Relaxed surfaces of VNi3 (I4/mmm)

Miller indices refer to the conventional cell with roughly a = 3.5 Å, c = 7.2 Å. A slab's termination, or an adsorbate's site, needn't be the most stable one. Unless it was free, the lattice is the bulk crystal's, which may come from another functional.

A (112) slab (15 Ni and 5 V atoms), relaxed in RPBE:
20
Lattice="4.422 0 0 0 5.034 0 0 0 22.8379" pbc="T T F"
Ni 2.247 1.291 7.315
Ni 0 2.517 7.261
Ni 2.247 3.743 7.315
V 0.006 0 7.399
Ni 2.988 0 9.34
V 3.014 2.517 9.291
Ni 0.773 1.26 9.365
Ni 0.773 3.774 9.365
V 1.557 0 11.419
Ni 3.768 1.264 11.419
Ni 1.557 2.517 11.419
Ni 3.768 3.77 11.419
Ni 0.125 0 13.498
Ni 2.34 1.26 13.473
V 0.1 2.517 13.547
Ni 2.34 3.774 13.473
V 3.108 0 15.439
Ni 0.866 1.291 15.523
Ni 0.866 3.743 15.523
Ni 3.114 2.517 15.576

A (112) slab with C added as an adsorbate (1 C, 30 Ni and 10 V atoms), relaxed in RPBE with the first 24 atoms held:
41
Lattice="4.422 5.034 0 -4.422 5.034 0 0 0 22.8379" pbc="T T F"
Ni 0 2.517 6.011
Ni 0 7.551 6.011
Ni -2.175 3.743 6.065
Ni 2.247 3.743 6.065
V -4.416 5.034 6.149
V 0.006 5.034 6.149
Ni -2.175 6.325 6.065
Ni 2.247 6.325 6.065
V -1.408 2.517 8.041
V -1.408 7.551 8.041
Ni 0.773 1.26 8.115
Ni 0.773 3.774 8.115
Ni -1.434 5.034 8.09
Ni 2.988 5.034 8.09
Ni 0.773 6.294 8.115
Ni 0.773 8.808 8.115
Ni -0.654 1.264 10.169
Ni 1.557 2.517 10.169
Ni -0.654 3.77 10.169
V -2.865 5.034 10.169
V 1.557 5.034 10.169
Ni -0.654 6.298 10.169
Ni 1.557 7.551 10.169
Ni -0.654 8.803 10.169
Ni -2.095 3.785 12.241
Ni 2.335 3.781 12.209
Ni 0.147 5.036 12.238
Ni -2.092 6.284 12.209
Ni 2.351 6.305 12.23
V 0.116 2.519 12.261
Ni -4.299 5.024 12.259
V 0.097 7.537 12.279
Ni 0.869 1.313 14.231
V 3.064 5.042 14.189
Ni 0.899 3.778 14.266
V -1.269 5.16 14.276
Ni 0.857 6.331 14.279
Ni -1.34 7.584 14.294
Ni 0.783 8.828 14.336
Ni -1.28 2.436 14.4
C -2.099 3.778 15.261

A (112) slab with C added as an adsorbate (1 C, 30 Ni and 10 V atoms), relaxed in RPBE with the first 24 atoms held:
41
Lattice="4.422 5.034 0 -4.422 5.034 0 0 0 22.8379" pbc="T T F"
Ni 0 2.517 6.011
Ni 0 7.551 6.011
Ni -2.175 3.743 6.065
Ni 2.247 3.743 6.065
V -4.416 5.034 6.149
V 0.006 5.034 6.149
Ni -2.175 6.325 6.065
Ni 2.247 6.325 6.065
V -1.408 2.517 8.041
V -1.408 7.551 8.041
Ni 0.773 1.26 8.115
Ni 0.773 3.774 8.115
Ni -1.434 5.034 8.09
Ni 2.988 5.034 8.09
Ni 0.773 6.294 8.115
Ni 0.773 8.808 8.115
Ni -0.654 1.264 10.169
Ni 1.557 2.517 10.169
Ni -0.654 3.77 10.169
V -2.865 5.034 10.169
V 1.557 5.034 10.169
Ni -0.654 6.298 10.169
Ni 1.557 7.551 10.169
Ni -0.654 8.803 10.169
Ni -2.101 3.767 12.189
Ni 2.344 3.768 12.23
Ni -4.291 5.034 12.248
Ni 0.135 5.041 12.247
Ni -2.082 6.281 12.232
Ni 2.327 6.291 12.228
V 0.108 2.522 12.288
V 0.103 7.559 12.256
V 3.105 5.024 14.193
Ni 0.835 1.27 14.28
Ni -1.316 2.484 14.298
Ni 0.84 3.739 14.271
V -1.339 4.928 14.297
Ni 0.935 6.308 14.35
Ni 0.874 8.792 14.258
Ni -1.38 7.612 14.397
C -0.567 6.307 15.339

A (112) slab with C added as an adsorbate (1 C, 30 Ni and 10 V atoms), relaxed in RPBE with the first 24 atoms held:
41
Lattice="4.422 5.034 0 -4.422 5.034 0 0 0 22.8379" pbc="T T F"
Ni 0 2.517 6.011
Ni 0 7.551 6.011
Ni -2.175 3.743 6.065
Ni 2.247 3.743 6.065
V -4.416 5.034 6.149
V 0.006 5.034 6.149
Ni -2.175 6.325 6.065
Ni 2.247 6.325 6.065
V -1.408 2.517 8.041
V -1.408 7.551 8.041
Ni 0.773 1.26 8.115
Ni 0.773 3.774 8.115
Ni -1.434 5.034 8.09
Ni 2.988 5.034 8.09
Ni 0.773 6.294 8.115
Ni 0.773 8.808 8.115
Ni -0.654 1.264 10.169
Ni 1.557 2.517 10.169
Ni -0.654 3.77 10.169
V -2.865 5.034 10.169
V 1.557 5.034 10.169
Ni -0.654 6.298 10.169
Ni 1.557 7.551 10.169
Ni -0.654 8.803 10.169
V 0.079 2.517 12.244
Ni -2.084 3.786 12.215
Ni 2.342 3.771 12.247
Ni -4.3 5.042 12.244
Ni 0.122 5.026 12.244
Ni -2.08 6.297 12.247
Ni 2.338 6.282 12.215
V 0.123 7.551 12.265
V -1.293 5.009 14.194
V 3.129 5.059 14.194
Ni -1.331 2.517 14.273
Ni 0.879 6.318 14.255
Ni 0.879 8.784 14.255
Ni 0.892 1.248 14.351
Ni 0.892 3.786 14.351
Ni -1.266 7.551 14.504
C 1.597 2.517 15.404

A (112) slab with O added as an adsorbate (30 Ni, 1 O and 10 V atoms), relaxed in RPBE with the first 24 atoms held:
41
Lattice="4.422 5.034 0 -4.422 5.034 0 0 0 22.8379" pbc="T T F"
Ni 0 2.517 6.011
Ni 0 7.551 6.011
Ni -2.175 3.743 6.065
Ni 2.247 3.743 6.065
V -4.416 5.034 6.149
V 0.006 5.034 6.149
Ni -2.175 6.325 6.065
Ni 2.247 6.325 6.065
V -1.408 2.517 8.041
V -1.408 7.551 8.041
Ni 0.773 1.26 8.115
Ni 0.773 3.774 8.115
Ni -1.434 5.034 8.09
Ni 2.988 5.034 8.09
Ni 0.773 6.294 8.115
Ni 0.773 8.808 8.115
Ni -0.654 1.264 10.169
Ni 1.557 2.517 10.169
Ni -0.654 3.77 10.169
V -2.865 5.034 10.169
V 1.557 5.034 10.169
Ni -0.654 6.298 10.169
Ni 1.557 7.551 10.169
Ni -0.654 8.803 10.169
Ni -2.08 3.783 12.239
Ni 2.316 3.768 12.244
Ni -4.296 5.028 12.235
Ni 0.117 5.019 12.241
Ni -2.1 6.296 12.172
Ni 2.347 6.304 12.235
V 0.104 2.501 12.273
V 0.093 7.539 12.278
Ni 0.929 1.226 14.237
V 3.116 5.019 14.171
Ni 0.875 6.334 14.232
V -1.277 5.052 14.305
Ni -1.308 7.523 14.31
Ni 0.819 8.77 14.253
Ni -1.295 2.435 14.38
Ni 0.933 3.736 14.357
O -0.648 3.897 15.497

A (112) slab with O added as an adsorbate (30 Ni, 1 O and 10 V atoms), relaxed in RPBE with the first 24 atoms held:
41
Lattice="4.422 5.034 0 -4.422 5.034 0 0 0 22.8379" pbc="T T F"
Ni 0 2.517 6.011
Ni 0 7.551 6.011
Ni -2.175 3.743 6.065
Ni 2.247 3.743 6.065
V -4.416 5.034 6.149
V 0.006 5.034 6.149
Ni -2.175 6.325 6.065
Ni 2.247 6.325 6.065
V -1.408 2.517 8.041
V -1.408 7.551 8.041
Ni 0.773 1.26 8.115
Ni 0.773 3.774 8.115
Ni -1.434 5.034 8.09
Ni 2.988 5.034 8.09
Ni 0.773 6.294 8.115
Ni 0.773 8.808 8.115
Ni -0.654 1.264 10.169
Ni 1.557 2.517 10.169
Ni -0.654 3.77 10.169
V -2.865 5.034 10.169
V 1.557 5.034 10.169
Ni -0.654 6.298 10.169
Ni 1.557 7.551 10.169
Ni -0.654 8.803 10.169
Ni -2.095 3.783 12.207
Ni 2.342 3.766 12.236
Ni 0.14 5.037 12.22
Ni -4.289 5.053 12.241
Ni -2.09 6.277 12.224
Ni 2.345 6.294 12.207
V 0.103 2.526 12.305
V 0.088 7.547 12.291
V 3.108 5.011 14.174
Ni 0.922 6.297 14.237
Ni 0.857 8.744 14.223
Ni -1.317 2.52 14.301
Ni 0.825 3.767 14.273
V -1.31 5 14.311
Ni 0.802 1.24 14.356
Ni -1.33 7.609 14.397
O -2.017 6.074 15.492
